Relaxed surfaces of Ni2B (I4/mcm)

Miller indices refer to the conventional cell with roughly a = 5.0 Å, c = 4.2 Å. A slab's termination, or an adsorbate's site, needn't be the most stable one. Unless it was free, the lattice is the bulk crystal's, which may come from another functional.

A (211) slab with N added as an adsorbate (20 B, 1 N and 40 Ni atoms), relaxed in r2SCAN with the first 32 atoms held:
61
Lattice="3.272 6.4343 0 -4.8715 6.4343 0 0 0 22.7671" pbc="T T F"
B -2.39 4.145 5.952
B 1.682 4.145 5.952
Ni -4.421 7.271 6.051
Ni -0.349 7.271 6.051
Ni -1.493 2.338 6.217
Ni -0.356 4.492 6.154
Ni -2.292 8.772 6.217
Ni -1.156 10.926 6.154
B 0.593 2.773 6.474
Ni -2.395 6.069 6.545
Ni 1.677 6.069 6.545
B -0.207 9.207 6.474
B -0.573 1.089 7.712
B -1.373 7.523 7.712
Ni -2.492 4.12 7.942
Ni 1.58 4.12 7.942
Ni -0.402 5.717 8.177
Ni -3.363 7.859 8.165
Ni 0.709 7.859 8.165
Ni -1.201 12.152 8.177
Ni -0.471 3.047 8.469
Ni -1.271 9.481 8.469
B -2.428 6.067 8.651
B 1.643 6.067 8.651
B 0.517 4.513 9.691
B -0.283 10.947 9.691
Ni -0.599 1.072 9.812
Ni -1.399 7.506 9.812
Ni -1.49 4.844 10.138
Ni -3.381 9.136 10.13
Ni 0.69 9.136 10.13
Ni -2.29 11.278 10.138
Ni -3.472 6.477 10.467
Ni 0.607 6.472 10.452
B -0.531 3.027 10.599
B -1.317 9.47 10.57
B -2.445 7.921 11.613
B 1.641 7.921 11.597
Ni 0.458 4.495 11.768
Ni -0.296 10.927 11.796
Ni 0.407 1.847 12.117
Ni -1.514 6.145 12.092
Ni 2.585 6.121 12.1
Ni -0.387 8.244 12.064
Ni -2.392 9.889 12.301
Ni -1.581 3.387 12.362
B -3.481 6.415 12.612
B 0.552 6.404 12.56
Ni 1.617 7.859 13.685
Ni -2.479 7.958 13.708
B -1.347 11.296 13.688
Ni -0.509 9.514 14.018
Ni -2.543 5.199 14.057
Ni 1.54 5.315 14.107
Ni 0.417 3.122 14.178
Ni -4.507 6.775 14.237
Ni -0.442 6.821 14.219
B -2.48 9.912 14.276
B -1.857 3.19 14.534
B -0.237 5.075 14.959
N -1.082 4.054 15.293

A (211) slab with N added as an adsorbate (20 B, 1 N and 40 Ni atoms), relaxed in r2SCAN with the first 32 atoms held:
61
Lattice="3.272 6.4343 0 -4.8715 6.4343 0 0 0 22.7671" pbc="T T F"
B -2.39 4.145 5.952
B 1.682 4.145 5.952
Ni -4.421 7.271 6.051
Ni -0.349 7.271 6.051
Ni -1.493 2.338 6.217
Ni -0.356 4.492 6.154
Ni -2.292 8.772 6.217
Ni -1.156 10.926 6.154
B 0.593 2.773 6.474
Ni -2.395 6.069 6.545
Ni 1.677 6.069 6.545
B -0.207 9.207 6.474
B -0.573 1.089 7.712
B -1.373 7.523 7.712
Ni -2.492 4.12 7.942
Ni 1.58 4.12 7.942
Ni -0.402 5.717 8.177
Ni -3.363 7.859 8.165
Ni 0.709 7.859 8.165
Ni -1.201 12.152 8.177
Ni -0.471 3.047 8.469
Ni -1.271 9.481 8.469
B -2.428 6.067 8.651
B 1.643 6.067 8.651
B 0.517 4.513 9.691
B -0.283 10.947 9.691
Ni -0.599 1.072 9.812
Ni -1.399 7.506 9.812
Ni -1.49 4.844 10.138
Ni -3.381 9.136 10.13
Ni 0.69 9.136 10.13
Ni -2.29 11.278 10.138
Ni 0.602 6.472 10.448
Ni -3.476 6.476 10.456
B -0.51 3.037 10.57
B -1.334 9.467 10.595
B -2.448 7.928 11.586
B 1.624 7.906 11.608
Ni 0.48 4.496 11.792
Ni -0.325 10.922 11.791
Ni 0.407 1.836 12.097
Ni -1.528 6.129 12.098
Ni 2.58 6.115 12.109
Ni -0.412 8.257 12.075
Ni -1.564 3.427 12.319
Ni -2.37 9.857 12.371
B 0.57 6.452 12.538
B -3.517 6.438 12.567
B -0.63 4.794 13.721
Ni -2.485 7.842 13.719
Ni 1.574 7.895 13.688
B -1.402 11.214 13.798
Ni 1.445 5.236 14.033
Ni -2.59 5.224 14.058
Ni -0.372 9.488 14.073
Ni 0.229 3.048 14.177
Ni -4.541 6.718 14.248
Ni -0.454 6.706 14.199
B -1.718 3.416 14.313
B -2.356 9.927 14.522
N -3.129 8.932 15.105

A (211) slab (20 B and 40 Ni atoms), relaxed in r2SCAN with the first 32 atoms held:
60
Lattice="3.272 6.4343 0 -4.8715 6.4343 0 0 0 22.7671" pbc="T T F"
B -2.39 4.145 5.952
B 1.682 4.145 5.952
Ni -4.421 7.271 6.051
Ni -0.349 7.271 6.051
Ni -1.493 2.338 6.217
Ni -0.356 4.492 6.154
Ni -2.292 8.772 6.217
Ni -1.156 10.926 6.154
B 0.593 2.773 6.474
Ni -2.395 6.069 6.545
Ni 1.677 6.069 6.545
B -0.207 9.207 6.474
B -0.573 1.089 7.712
B -1.373 7.523 7.712
Ni -2.492 4.12 7.942
Ni 1.58 4.12 7.942
Ni -0.402 5.717 8.177
Ni -3.363 7.859 8.165
Ni 0.709 7.859 8.165
Ni -1.201 12.152 8.177
Ni -0.471 3.047 8.469
Ni -1.271 9.481 8.469
B -2.428 6.067 8.651
B 1.643 6.067 8.651
B 0.517 4.513 9.691
B -0.283 10.947 9.691
Ni -0.599 1.072 9.812
Ni -1.399 7.506 9.812
Ni -1.49 4.844 10.138
Ni -3.381 9.136 10.13
Ni 0.69 9.136 10.13
Ni -2.29 11.278 10.138
Ni -3.473 6.474 10.455
Ni 0.599 6.473 10.455
B -0.516 3.033 10.576
B -1.316 9.468 10.576
B -2.444 7.913 11.616
B 1.628 7.914 11.616
Ni 0.472 4.5 11.799
Ni -0.328 10.934 11.799
Ni 0.401 1.829 12.09
Ni -1.508 6.12 12.102
Ni 2.563 6.12 12.102
Ni -0.398 8.263 12.09
Ni -1.58 3.429 12.325
Ni -2.38 9.862 12.324
B -3.497 6.458 12.557
B 0.574 6.457 12.557
Ni -2.476 7.913 13.72
Ni 1.595 7.913 13.719
B -0.592 4.776 13.79
B -1.393 11.21 13.789
Ni 0.356 3.057 14.111
Ni -2.579 5.211 14.052
Ni 1.494 5.21 14.053
Ni -0.443 9.491 14.112
Ni -4.523 6.712 14.215
Ni -0.451 6.712 14.217
B -1.682 3.403 14.315
B -2.482 9.837 14.314

A (211) slab with O added as an adsorbate (20 B, 40 Ni and 1 O atoms), relaxed in r2SCAN with the first 32 atoms held:
61
Lattice="3.272 6.4343 0 -4.8715 6.4343 0 0 0 22.7671" pbc="T T F"
B -2.39 4.145 5.952
B 1.682 4.145 5.952
Ni -4.421 7.271 6.051
Ni -0.349 7.271 6.051
Ni -1.493 2.338 6.217
Ni -0.356 4.492 6.154
Ni -2.292 8.772 6.217
Ni -1.156 10.926 6.154
B 0.593 2.773 6.474
Ni -2.395 6.069 6.545
Ni 1.677 6.069 6.545
B -0.207 9.207 6.474
B -0.573 1.089 7.712
B -1.373 7.523 7.712
Ni -2.492 4.12 7.942
Ni 1.58 4.12 7.942
Ni -0.402 5.717 8.177
Ni -3.363 7.859 8.165
Ni 0.709 7.859 8.165
Ni -1.201 12.152 8.177
Ni -0.471 3.047 8.469
Ni -1.271 9.481 8.469
B -2.428 6.067 8.651
B 1.643 6.067 8.651
B 0.517 4.513 9.691
B -0.283 10.947 9.691
Ni -0.599 1.072 9.812
Ni -1.399 7.506 9.812
Ni -1.49 4.844 10.138
Ni -3.381 9.136 10.13
Ni 0.69 9.136 10.13
Ni -2.29 11.278 10.138
Ni -3.47 6.485 10.459
Ni 0.604 6.471 10.462
B -0.514 3.027 10.577
B -1.34 9.459 10.6
B -2.444 7.94 11.597
B 1.631 7.921 11.614
Ni 0.492 4.478 11.786
Ni -0.308 10.919 11.758
Ni 0.407 1.845 12.113
Ni -1.502 6.116 12.083
Ni 2.57 6.121 12.095
Ni -0.397 8.25 12.079
Ni -1.569 3.435 12.327
Ni -2.358 9.883 12.412
B -3.521 6.436 12.567
B 0.573 6.429 12.587
B -1.326 11.32 13.593
B -0.632 4.849 13.653
Ni -2.461 7.874 13.668
Ni 1.564 7.93 13.722
Ni 1.474 5.249 14.039
Ni -2.58 5.26 14.053
Ni -0.444 9.542 14.066
Ni 0.208 3.091 14.184
Ni -0.476 6.749 14.231
Ni -4.542 6.765 14.23
B -1.74 3.444 14.318
B -2.352 9.714 14.591
O 1.614 3.771 15.42

A (211) slab with O added as an adsorbate (20 B, 40 Ni and 1 O atoms), relaxed in r2SCAN with the first 32 atoms held:
61
Lattice="3.272 6.4343 0 -4.8715 6.4343 0 0 0 22.7671" pbc="T T F"
B -2.39 4.145 5.952
B 1.682 4.145 5.952
Ni -4.421 7.271 6.051
Ni -0.349 7.271 6.051
Ni -1.493 2.338 6.217
Ni -0.356 4.492 6.154
Ni -2.292 8.772 6.217
Ni -1.156 10.926 6.154
B 0.593 2.773 6.474
Ni -2.395 6.069 6.545
Ni 1.677 6.069 6.545
B -0.207 9.207 6.474
B -0.573 1.089 7.712
B -1.373 7.523 7.712
Ni -2.492 4.12 7.942
Ni 1.58 4.12 7.942
Ni -0.402 5.717 8.177
Ni -3.363 7.859 8.165
Ni 0.709 7.859 8.165
Ni -1.201 12.152 8.177
Ni -0.471 3.047 8.469
Ni -1.271 9.481 8.469
B -2.428 6.067 8.651
B 1.643 6.067 8.651
B 0.517 4.513 9.691
B -0.283 10.947 9.691
Ni -0.599 1.072 9.812
Ni -1.399 7.506 9.812
Ni -1.49 4.844 10.138
Ni -3.381 9.136 10.13
Ni 0.69 9.136 10.13
Ni -2.29 11.278 10.138
Ni -3.478 6.476 10.45
Ni 0.606 6.475 10.45
B -0.547 3.029 10.61
B -1.324 9.466 10.578
B -2.439 7.919 11.601
B 1.635 7.938 11.616
Ni 0.464 4.49 11.762
Ni -0.307 10.919 11.78
Ni 0.393 1.841 12.088
Ni -1.51 6.142 12.069
Ni 2.572 6.119 12.101
Ni -0.386 8.248 12.079
Ni -2.391 9.872 12.321
Ni -1.567 3.426 12.449
B 0.56 6.415 12.543
B -3.496 6.459 12.544
Ni -2.439 7.898 13.699
Ni 1.582 7.865 13.714
B -1.377 11.252 13.747
Ni -2.619 5.243 13.978
Ni 0.493 3.034 14.106
Ni 1.521 5.261 14.095
Ni -0.468 9.5 14.056
Ni -0.463 6.665 14.212
Ni -4.517 6.774 14.207
B -2.443 9.862 14.302
B -1.79 3.294 14.502
B -0.295 4.863 14.846
O -1.032 3.913 15.542
